Relaxed structures from a DFT study of these cases:
- bulk polar (Pca21) ZrO2; stress-free
- bulk rock-salt TiN; stress-free
- a shorted capacitor of polar (Pca21) ZrO2 (001) between Ti-ended TiN(111) electrodes; 6 cation planes thick, rock-salt TiN strained to fit the film, abrupt single-domain model

They can include metastable forms, forms that only their symmetry keeps from distorting, and reference structures, such as a clean host or a free molecule. Many lattices were held, and may come from another functional. Learned potentials proposed many of the starting structures, and made any amorphous part.

A periodic stack of film and electrode (30 N, 72 O, 40 Ti and 36 Zr atoms), relaxed in r2SCAN+rVV10 with its third lattice vector free:
178
Lattice="5.2694 0 0 0 15.1772 0 -1.3983 -7.5738 24.9345" pbc="T T T"
Zr 0.014 5.026 0.006
O 0.95 1.502 0.741
O 3.568 5.991 0.744
O 3.579 11.079 0.791
O 0.939 6.565 0.915
O 0.96 11.551 0.86
O 3.599 0.962 0.988
O 4.181 3.554 1.047
O 1.542 3.945 1.055
O 4.089 8.599 1.061
O 4.073 13.672 1.083
O 1.41 14.09 1.108
O 1.484 8.976 1.177
Zr 0.141 2.481 2.412
Zr 2.787 4.997 2.416
Zr 2.788 10.044 2.428
Zr 0.144 12.677 2.437
Zr 2.78 -0.155 2.478
Zr 0.147 7.676 2.472
O 1.876 1.48 3.285
O 4.529 6.011 3.262
O 1.887 6.56 3.335
O 4.545 11.055 3.293
O 1.903 11.646 3.306
O 4.513 0.953 3.381
O 3.788 3.616 3.658
O 1.152 3.876 3.657
O 3.805 8.674 3.699
O 1.181 8.982 3.739
O 3.821 13.699 3.719
O 1.165 14.013 3.729
Zr -0.142 -0.118 5.039
Zr 2.511 2.556 4.966
Zr -0.121 4.943 4.957
Zr 2.492 7.63 5.015
Zr -0.152 10.01 5.014
Zr 2.478 12.681 5.021
O 3.384 0.925 5.84
O 0.774 1.523 5.825
O 3.406 5.981 5.804
O 0.751 6.582 5.816
O 3.366 11.031 5.816
O 0.736 11.653 5.83
O 4.124 3.591 6.248
O 1.488 3.916 6.248
O 4.074 -1.48 6.284
O 1.447 -1.136 6.304
O 4.082 8.643 6.281
O 1.442 8.983 6.277
Zr 0.193 2.562 7.536
Zr 2.83 4.949 7.525
Zr 2.786 9.992 7.548
Zr 2.808 -0.104 7.574
Zr 0.174 7.616 7.553
Zr 0.154 12.7 7.559
O 4.578 0.887 8.339
O 1.942 6.623 8.323
O 1.914 1.538 8.406
O 4.547 5.977 8.397
O 4.513 11.041 8.362
O 1.874 11.64 8.388
O 3.863 -1.506 8.84
O 3.882 3.55 8.826
O 1.247 3.966 8.825
O 3.868 8.631 8.84
O 1.23 9.012 8.821
O 1.232 -1.116 8.859
Zr 2.372 -2.486 10.131
Zr -0.208 -0.167 10.123
Zr 2.416 2.662 10.136
Zr -0.22 4.857 10.132
Zr 2.434 7.675 10.1
Zr -0.245 10.004 10.11
O 1.108 6.277 10.945
O 3.742 1.242 10.958
O 1.146 1.22 11.107
O 3.782 6.3 11.106
O 1.045 11.311 11.124
O 3.68 11.37 11.083
O 3.695 -1.286 11.301
O 1.072 8.796 11.271
O 1.126 -1.344 11.419
O 1.111 3.752 11.399
O 3.744 3.775 11.401
O 3.774 8.862 11.393
Zr 2.508 0.058 12.449
Zr -0.159 2.238 12.447
Zr 2.464 5.291 12.437
Zr -0.124 7.48 12.445
Zr -0.326 -2.579 12.468
Zr 2.336 10.05 12.47
O 3.496 1.648 13.736
O 0.866 5.921 13.738
O 1.173 -3.205 13.797
O 3.816 10.804 13.769
O 0.922 3.13 13.964
O 3.56 4.455 13.965
Ti -0.767 -0.011 14.894
Ti 1.882 7.604 14.883
Ti 1.921 -1.561 15.046
Ti 1.865 1.528 15.035
Ti -0.769 6.051 15.05
Ti -0.71 9.133 15.035
Ti 1.992 -4.515 15.139
Ti -0.635 -3.08 15.141
Ti -0.843 3.086 15.156
Ti 1.789 4.507 15.159
N 0.171 -1.502 16.142
N 2.786 0 16.148
N 0.16 7.587 16.148
N 2.815 9.082 16.146
N 0.208 -4.598 16.192
N 2.844 -3.007 16.191
N 0.102 1.508 16.152
N 2.745 6.082 16.161
N 2.71 3.027 16.258
N 0.077 4.568 16.264
Ti 3.691 -1.492 17.315
Ti 1.005 -0.003 17.326
Ti 3.652 7.589 17.341
Ti 1.061 9.07 17.326
Ti 3.713 -4.559 17.388
Ti 1.079 -3.04 17.391
Ti 3.619 1.492 17.377
Ti 1.004 3.038 17.419
Ti 3.646 4.564 17.426
Ti 1.004 6.102 17.382
N 1.927 -4.58 18.584
N -0.712 -3.032 18.577
N 1.914 -1.504 18.572
N -0.743 0.012 18.577
N 1.876 1.519 18.604
N -0.76 3.033 18.627
N 1.884 4.567 18.629
N -0.739 6.082 18.623
N 1.902 7.579 18.6
N -0.709 9.08 18.586
Ti 0.156 -4.569 19.811
Ti 2.787 -3.034 19.81
Ti 0.136 -1.5 19.79
Ti 2.755 -0.003 19.813
Ti 0.145 1.517 19.828
Ti 2.793 9.095 19.805
Ti 2.763 3.037 19.874
Ti 0.13 4.563 19.883
Ti 2.785 6.088 19.869
Ti 0.153 7.589 19.868
N 1.047 -3.039 20.946
N 1.027 -6.069 21.043
N 3.686 -4.562 20.96
N 3.635 -1.52 20.984
N 0.988 0.003 21.012
N 3.622 1.51 21.038
N 3.661 7.597 21.042
N 1.042 3.054 21.06
N 3.684 4.536 21.106
N 1.023 6.089 21.08
Ti -0.686 -3.046 22.031
Ti 1.956 -4.544 22.062
Ti 1.853 -1.517 22.087
Ti -0.801 -0.024 22.129
Ti -0.682 2.963 22.133
Ti 1.935 4.593 22.12
Ti -0.8 -6.034 22.15
Ti 1.825 1.508 22.16
Ti -0.718 6.079 22.195
Ti 1.939 7.617 22.201
O 0.149 -4.469 23.282
O 2.816 -3.032 23.258
O 2.748 -5.966 23.445
O 0.09 -1.535 23.393
O 2.652 -0.051 23.364
O 0.034 1.378 23.457
Zr 1.11 0.01 24.844
Zr 3.765 7.528 24.844
Zr 1.238 -5.149 24.905
Zr 3.801 2.517 24.888
Zr 1.118 5.074 24.905
